Relaxed crystal structures

NaNbF6 (Fm-3m), relaxed in PBE:
{"group": "Fm-3m", "cell": {"a": 8.51}, "sites": [["Na", "4a", 0, 0, 0], ["Nb", "4b", 0.5, 0.5, 0.5], ["F", "24e", 0.2748, 0, 0]]}

Na2S2O7 (P1), relaxed in PBE:
{"group": "P1", "cell": {"a": 5.567, "b": 6.056, "c": 4.899, "alpha": 100.05, "beta": 97.32, "gamma": 104.28}, "sites": [["Na", "1a", 0.655, 0.285, 0], ["Na", "1a", 0.3173, 0.7106, 0.9674], ["S", "1a", 0.1903, 0.2478, 0.3672], ["S", "1a", 0.8169, 0.8525, 0.5193], ["O", "1a", -0.0968, 0.0986, 0.3951], ["O", "1a", 0.3243, 0.3599, 0.6544], ["O", "1a", 0.1129, 0.4047, 0.2002], ["O", "1a", 0.3125, 0.0864, 0.2209], ["O", "1a", 0.6767, 0.6797, 0.2646], ["O", "1a", 1.0458, 0.8076, 0.6431], ["O", "1a", 0.6578, 0.9198, 0.7162]]}

NaNbF6 (P42nm), relaxed in PBE:
{"group": "P4_2nm", "cell": {"a": 5.418, "c": 9.844}, "sites": [["Nb", "2a", 0, 0, 0], ["Na", "2a", 0, 0, 0.3573], ["F", "4c", 0.1648, 0.1648, 0.1468], ["F", "4c", 0.1908, 0.1908, 0.8738], ["F", "4c", 0.2501, 0.2501, 0.4878]]}

NaB3O5 (Fdd2), relaxed in PBE:
{"group": "Fdd2", "cell": {"a": 11.787, "b": 5.799, "c": 14.731}, "sites": [["Na", "8a", 0, 0, 0.3495], ["B", "8a", 0, 0, 0.0005], ["B", "16b", 0.0983, 0.0652, 0.1482], ["O", "16b", 0.0933, 0.0933, 0.0567], ["O", "8a", 0, 0, 0.1964], ["O", "16b", 0.2009, 0.0658, 0.1926]]}

Na2NbF7 (C2), relaxed in PBE:
{"group": "C2", "cell": {"a": 11.737, "b": 6.604, "c": 6.026, "beta": 129.37}, "sites": [["Nb", "2a", 0, 0, 0], ["Na", "4c", 0.2067, 0.4496, 0.1023], ["F", "2a", 0, 0.3058, 0], ["F", "4c", 0.1743, 0.0997, 0.0377], ["F", "4c", 0.0923, 0.7626, -0.0268], ["F", "4c", 0.1286, 0.0086, 0.413]]}
